Relaxed surfaces of Pb2Mn2O7 (Fd-3m)

Miller indices refer to the conventional cell with roughly a = 10.1 Å. A slab's termination, or an adsorbate's site, needn't be the most stable one. Unless it was free, the lattice is the bulk crystal's, which may come from another functional.

A (111) slab (8 Mn, 28 O and 8 Pb atoms, net moment 19.6 μB), relaxed in r2SCAN with the first 18 atoms held:
44
Lattice="7.1046 0 0 -3.5523 6.1528 0 0 0 24.5715" pbc="T T F"
Pb 0 0 10.52
Pb 3.552 0 10.52
Pb -1.776 3.076 10.52
Mn 1.776 3.076 10.52
O -1.776 5.127 11.245
O 0.387 2.274 11.561
O 3.166 2.274 11.561
O 1.776 4.681 11.561
O 3.939 0.223 13.011
O 6.718 0.223 13.011
O 5.328 2.63 13.011
Mn 0 2.051 13.42
Mn 3.552 2.051 13.42
Pb -1.776 5.127 13.42
Mn 1.776 5.127 13.42
O 1.776 1.472 13.83
O 0.387 3.879 13.83
O 3.166 3.879 13.83
Pb 5.328 1.025 7.157
O 0.452 2.312 7.316
O 3.1 2.312 7.316
O 1.776 4.605 7.316
Mn 1.776 1.106 7.78
Mn 0.07 4.061 7.78
Mn 3.482 4.061 7.78
O -1.776 3.558 7.858
O -3.135 5.912 7.858
O -0.417 5.912 7.858
O 5.328 1.025 9.446
O 1.776 1.439 9.533
O 0.358 3.895 9.533
O 3.195 3.895 9.533
O -0.347 1.85 15.228
O 3.899 1.85 15.228
O 1.776 5.528 15.228
O -1.776 5.127 15.588
Mn 5.328 1.025 16.253
Pb 1.776 1.051 16.366
Pb 0.022 4.089 16.366
Pb 3.53 4.089 16.366
O 3.856 0.175 17.161
O 6.801 0.175 17.161
O 5.328 2.725 17.161
O 1.776 3.076 17.173

A (331) slab (20 Mn, 70 O and 20 Pb atoms, net moment 54 μB), relaxed in r2SCAN with the first 43 atoms held:
110
Lattice="7.1046 0 0 3.5523 15.4841 0 0 0 26.4468" pbc="T T F"
Mn 3.552 4.89 11.081
Mn 7.105 4.89 11.081
Mn 5.328 12.632 11.081
Pb 8.881 12.632 11.081
O 1.776 4.199 11.244
O 3.939 11.498 11.745
O 6.718 11.498 11.745
O 5.328 1.754 11.82
O 1.776 1.222 11.945
O 3.166 6.431 12.146
O 7.491 6.431 12.146
Pb 0 0 12.234
Pb 3.552 0 12.234
Mn 1.776 7.742 12.234
Pb 5.328 7.742 12.234
O 3.166 9.053 12.322
O 7.491 9.053 12.322
O 8.881 14.262 12.522
O 5.328 13.73 12.647
O 3.939 3.986 12.722
O 6.718 3.986 12.722
O 8.881 11.285 13.223
Pb 1.776 2.852 13.386
Mn 5.328 2.852 13.386
Mn 3.552 10.594 13.386
Mn 7.105 10.594 13.386
O 5.328 9.904 13.549
O 3.939 1.719 14.05
O 6.718 1.719 14.05
O 1.776 7.459 14.125
O 5.328 6.927 14.251
Pb 3.552 5.705 14.539
Pb 7.105 5.705 14.539
O 3.939 12.136 14.451
O 6.718 12.136 14.451
Mn 5.328 13.447 14.539
Pb 8.881 13.447 14.539
O 3.939 14.758 14.627
O 6.718 14.758 14.627
O 1.776 4.482 14.827
O 5.328 3.95 14.952
O 3.166 9.691 15.027
O 7.491 9.691 15.027
O 5.328 5.688 7.206
O 1.776 6.096 7.346
Pb 5.328 7.923 7.505
O 1.776 3.301 7.655
Pb 3.569 4.549 7.882
Pb 7.087 4.549 7.882
O 5.328 2.923 8
O 3.168 8.324 8.364
O 7.489 8.324 8.364
O 5.328 15.159 8.507
O 8.881 14.207 8.759
Mn 1.776 7.111 8.868
Mn 3.538 14.777 8.935
Mn 7.119 14.777 8.935
O 3.147 5.886 9.541
O 7.51 5.886 9.541
O 3.946 0.957 9.583
O 6.711 0.957 9.583
Pb 1.776 2.075 9.612
O 8.881 10.88 9.606
O 5.328 11.272 9.608
Mn 5.328 2.267 9.768
O 3.901 3.455 9.996
O 6.756 3.455 9.996
Pb 3.555 9.768 10.022
Pb 7.102 9.768 10.022
O 5.328 8.521 10.095
O 3.921 13.702 10.396
O 6.736 13.702 10.396
O 8.881 8.132 10.462
O 5.328 5.547 11.053
O 1.776 1.575 15.421
Mn 8.881 8.628 15.582
Mn 3.548 0.843 15.675
Mn 7.109 0.843 15.675
Pb 5.328 8.871 15.735
O 5.328 0.124 15.87
O 3.212 7.426 16.243
O 7.444 7.426 16.243
O 5.328 13.112 16.432
Mn 5.328 3.604 16.647
O 4.011 2.38 16.705
O 6.646 2.38 16.705
O 3.948 4.942 16.91
O 6.709 4.942 16.91
O 8.881 12.655 16.916
O 0.459 0.027 17.243
O 3.093 0.027 17.243
Pb 1.776 3.431 17.219
O 8.881 9.694 17.197
O 5.328 10.418 17.537
Pb 3.534 11.652 17.721
Pb 7.123 11.652 17.721
Mn 5.328 14.327 17.717
Mn 3.475 6.557 17.756
Mn 7.182 6.557 17.756
O 1.776 5.852 17.934
O 5.328 7.044 18.012
Pb 8.881 14.903 18.156
O 3.995 13.456 18.677
O 6.662 13.456 18.677
O 3.113 7.876 18.93
O 7.544 7.876 18.93
Mn 8.881 9.176 18.883
O 3.102 10.37 19.344
O 7.555 10.37 19.344
Pb 5.328 8.881 19.532

A (110) slab (12 Mn, 42 O and 12 Pb atoms, net moment 32.2 μB), relaxed in r2SCAN with the first 22 atoms held:
66
Lattice="7.1046 0 0 0 10.0474 0 0 0 23.6873" pbc="T T F"
Pb 0 0 10.762
Pb 3.552 0 10.762
O 1.776 1.256 10.762
O 5.328 1.803 10.762
O 1.776 4.314 10.762
Mn 0 5.024 10.762
Mn 3.552 5.024 10.762
O 5.328 5.733 10.762
O 1.776 8.245 10.762
O 5.328 8.791 10.762
O 3.939 3.768 12.152
O 6.718 3.768 12.152
O 0.387 6.28 12.152
O 3.166 6.28 12.152
Pb 1.776 2.512 12.538
Mn 5.328 2.512 12.538
Mn 1.776 7.536 12.538
Pb 5.328 7.536 12.538
O 3.939 1.256 12.925
O 6.718 1.256 12.925
O 0.387 8.791 12.925
O 3.166 8.791 12.925
O 1.776 3.871 6.851
O 5.328 6.176 6.851
O 1.776 0.479 7.076
O 5.328 9.568 7.076
O 5.328 3.391 7.278
O 1.776 6.657 7.278
Mn 0 0 7.403
Mn 3.552 0 7.403
Pb 0 5.024 7.368
Pb 3.552 5.024 7.368
O 3.914 1.368 8.565
O 6.743 1.368 8.565
O 0.362 8.679 8.565
O 3.191 8.679 8.565
Pb 1.776 2.537 8.791
Pb 5.328 7.511 8.791
Mn 5.328 2.628 8.961
Mn 1.776 7.419 8.961
O 3.924 3.816 9.355
O 6.733 3.816 9.355
O 0.372 6.231 9.355
O 3.181 6.231 9.355
Mn 0 0 14.303
Mn 3.552 0 14.303
O 1.776 0.765 14.285
O 5.328 3.311 14.256
O 1.776 6.737 14.256
O 5.328 9.282 14.285
O 1.776 3.816 14.524
O 5.328 6.231 14.524
Pb 0 5.024 14.972
Pb 3.552 5.024 14.972
O 4.013 1.188 15.626
O 6.644 1.188 15.626
O 0.461 8.86 15.626
O 3.091 8.86 15.626
Mn 5.328 2.461 15.806
Mn 1.776 7.586 15.806
Pb 1.776 2.035 16.328
Pb 5.328 8.012 16.328
O 3.991 3.548 16.445
O 6.666 3.548 16.445
O 0.438 6.499 16.445
O 3.114 6.499 16.445

A (311) slab (16 Mn, 56 O and 16 Pb atoms, net moment 39.9 μB), relaxed in r2SCAN with the first 41 atoms held:
88
Lattice="7.1046 0 0 -3.5523 11.7816 0 0 0 27.5089" pbc="T T F"
O 0.387 11.432 11.211
O 3.166 11.432 11.211
O 1.776 5.891 11.375
O 5.328 1.84 11.638
Pb 1.776 3.749 11.754
Mn 5.328 3.749 11.754
Mn 0 9.64 11.754
Mn 3.552 9.64 11.754
O 5.328 5.658 11.87
O 1.776 1.607 12.133
O -0.387 7.847 12.298
O 3.939 7.847 12.298
O 1.776 9.337 12.396
O -0.387 3.563 13.055
O 3.939 3.563 13.055
Pb 0 1.071 13.269
Pb 3.552 1.071 13.269
Mn -1.776 6.962 13.269
Pb 1.776 6.962 13.269
O -0.387 10.361 13.483
O 3.939 10.361 13.483
O 1.776 4.587 14.142
O -0.387 6.077 14.24
O 3.939 6.077 14.24
O 5.328 0.536 14.405
O -1.776 8.266 14.668
Mn 0 4.284 14.784
Mn 3.552 4.284 14.784
Mn -1.776 10.175 14.784
Pb 1.776 10.175 14.784
O 1.776 0.302 14.899
O 1.776 8.033 15.162
O 0.387 2.492 15.327
O 3.166 2.492 15.327
O 5.328 3.982 15.425
O -0.387 9.989 16.084
O 3.939 9.989 16.084
Mn 1.776 1.607 16.298
Pb 5.328 1.607 16.298
Pb 0 7.497 16.298
Pb 3.552 7.497 16.298
Pb 3.085 11.358 7.12
O 0.543 9.047 7.534
O 3.333 9.216 7.627
O -1.903 11.209 8.022
O 0.345 4.749 8.217
O 5.234 3.377 8.292
Pb -1.365 9.23 8.49
O 2.053 7.158 8.748
Mn 1.89 9.028 8.794
Mn -0.112 3.225 8.93
O 1.809 10.956 8.935
Mn 3.721 2.989 9.037
O -1.615 7.155 8.957
O -0.397 1.38 9.238
O 3.905 1.324 9.318
O 1.822 2.841 9.315
Pb 0.28 6.368 9.649
Pb 1.703 0.466 9.998
O 0.41 8.878 10.066
O 3.213 8.92 10.149
Mn 5.354 0.44 10.256
Pb 3.768 6.705 10.275
O -0.339 3.936 10.53
O 3.909 3.947 10.491
O -1.754 9.944 11.069
O 3.145 5.046 16.441
O 0.347 5.004 16.474
O 0.384 0.692 17.232
O 3.155 0.702 17.277
O 1.771 11.071 17.278
O 1.785 2.909 17.64
Mn 3.634 10.792 17.64
Mn -0.079 10.767 17.651
Mn 1.775 4.762 17.8
Pb 5.595 4.745 17.935
O 1.814 6.933 17.979
O -1.854 6.849 18.097
O 5.083 2.745 18.287
O -1.775 10.481 18.375
O 3.191 9.15 18.647
O 0.37 9.149 18.673
O 3.129 4.671 19.015
O 0.392 4.767 18.982
Mn 1.787 8.216 19.111
Pb 3.134 2.506 19.4
Pb -1.793 8.449 19.637
O 1.813 7.823 20.632
